Relaxed point defects in In2MgSiN4 (Pmn21)

Each is one defect in a periodic cell, named by the atoms that it adds and removes. Nearby atoms may have rearranged, and its site needn't be the most stable one. Unless it was free, the lattice is the bulk crystal's, which may come from another functional.

In in place of one Mg atom (In17Mg7N32Si8, charge +1), loosely relaxed in r2SCAN:
64
Lattice="6.7298 5.7163 -5.383 6.7298 -5.7163 -5.383 -6.7298 5.7163 -5.383" pbc="T T T"
N 6.74 4.753 -14.394
In 5.044 3.863 -13.515
In 8.432 3.893 -13.456
N 3.364 6.745 -11.702
N 1.467 3.902 -11.323
N 5.26 3.901 -11.325
N 8.212 3.936 -11.291
N 1.485 9.665 -11.307
In 1.658 1.798 -10.764
In 5.068 1.798 -10.764
In 8.396 1.844 -10.769
Si -0.011 4.732 -10.75
Si 6.738 4.73 -10.751
In 3.364 4.821 -10.788
In 1.64 7.6 -10.762
Si -0.001 10.446 -10.755
N 6.718 -0.963 -9.011
N 0.017 4.745 -9.01
N 6.711 4.744 -9.011
N 3.364 -0.633 -8.719
N 10.094 -0.638 -8.681
N -1.877 1.792 -8.604
N 1.874 1.788 -8.603
N 4.853 1.788 -8.603
N 8.605 1.791 -8.604
N 3.364 5.068 -8.65
N -1.874 7.492 -8.606
N 1.878 7.51 -8.605
In 8.414 -1.853 -8.13
In 5.025 -1.823 -8.073
Mg -0.008 0.885 -8.093
Mg 6.736 0.885 -8.093
Si 3.364 0.992 -8.068
Si 10.094 1.008 -8.085
In -1.7 3.889 -8.089
In 8.427 3.889 -8.089
Mg 0.006 6.602 -8.096
Si -3.366 6.709 -8.068
Si 3.364 6.739 -8.052
In 1.673 3.858 -8.033
In 5.055 3.857 -8.033
N 3.364 0.963 -6.324
N -3.366 6.696 -6.322
N 3.365 6.695 -6.315
N -0.017 0.638 -6.013
N 6.745 0.639 -6.013
N 0.014 6.355 -6.021
N 5.246 -1.78 -5.908
N -1.485 3.948 -5.923
N 1.49 3.921 -5.883
N 5.238 3.921 -5.883
In 5.063 -3.873 -5.386
Mg 3.364 -0.888 -5.404
In 1.671 1.816 -5.387
In 5.056 1.817 -5.387
In -1.642 1.882 -5.379
Si 0 4.73 -5.371
Mg -3.365 4.834 -5.415
Mg 3.364 4.84 -5.398
N 3.364 -0.636 -3.329
N -1.88 1.794 -3.221
N 1.871 1.776 -3.223
Mg -0.008 0.885 -2.713
N -0.016 0.638 -0.639

In in place of one Si atom (In17Mg8N32Si7, charge -1), loosely relaxed in r2SCAN:
64
Lattice="6.7298 5.7163 -5.383 6.7298 -5.7163 -5.383 -6.7298 5.7163 -5.383" pbc="T T T"
N 6.73 4.744 -14.397
In 5.025 3.9 -13.459
In 8.434 3.9 -13.459
Si 3.369 6.713 -13.449
N 3.363 6.694 -11.703
N 1.789 3.787 -11.379
N 6.73 0.652 -11.311
N 5.259 3.932 -11.305
N 8.201 3.932 -11.304
N 1.505 9.708 -11.295
In 1.713 1.784 -10.766
In 5.036 1.852 -10.781
In 8.424 1.852 -10.781
Si 6.73 4.713 -10.76
Mg 3.419 4.828 -10.79
In 1.685 7.615 -10.763
Si 0 10.461 -10.76
N 6.73 -0.985 -8.963
N 6.73 4.739 -9.014
N 3.354 -0.621 -8.729
N 10.106 -0.621 -8.729
N 0 4.771 -8.716
N 3.36 5.064 -8.719
N -1.863 1.771 -8.584
N 1.863 1.771 -8.584
N 4.819 1.809 -8.632
N 8.64 1.809 -8.632
N -1.883 7.52 -8.592
N 1.883 7.521 -8.592
Mg 6.73 0.937 -8.173
In 4.992 -1.872 -8.111
In 8.468 -1.873 -8.111
Mg 0 0.887 -8.102
Si 3.361 0.997 -8.066
In 5.029 3.884 -8.071
In 8.431 3.883 -8.071
Si -3.358 6.687 -8.07
Si 3.358 6.688 -8.07
In -1.717 3.861 -8.026
In 1.717 3.861 -8.025
Mg 0 6.632 -8.014
N 3.367 0.978 -6.32
N -3.33 6.625 -6.336
N 3.33 6.626 -6.336
N 6.73 0.966 -6.159
N 4.942 -1.93 -5.996
N 0 0.624 -6.025
N 5.226 3.991 -5.913
N -1.496 3.911 -5.843
N 1.496 3.911 -5.842
In 5.017 -3.933 -5.383
In 6.73 -0.982 -5.41
Mg 3.311 -0.888 -5.407
In -1.661 1.814 -5.387
In 1.661 1.814 -5.388
In 5.045 1.898 -5.38
Mg -3.352 4.824 -5.397
Mg 3.353 4.824 -5.397
Si 0 4.714 -5.332
N 3.37 -0.652 -3.336
N -1.879 1.74 -3.238
N 1.879 1.74 -3.238
Mg 0 0.881 -2.706
N 0 0.656 -0.627
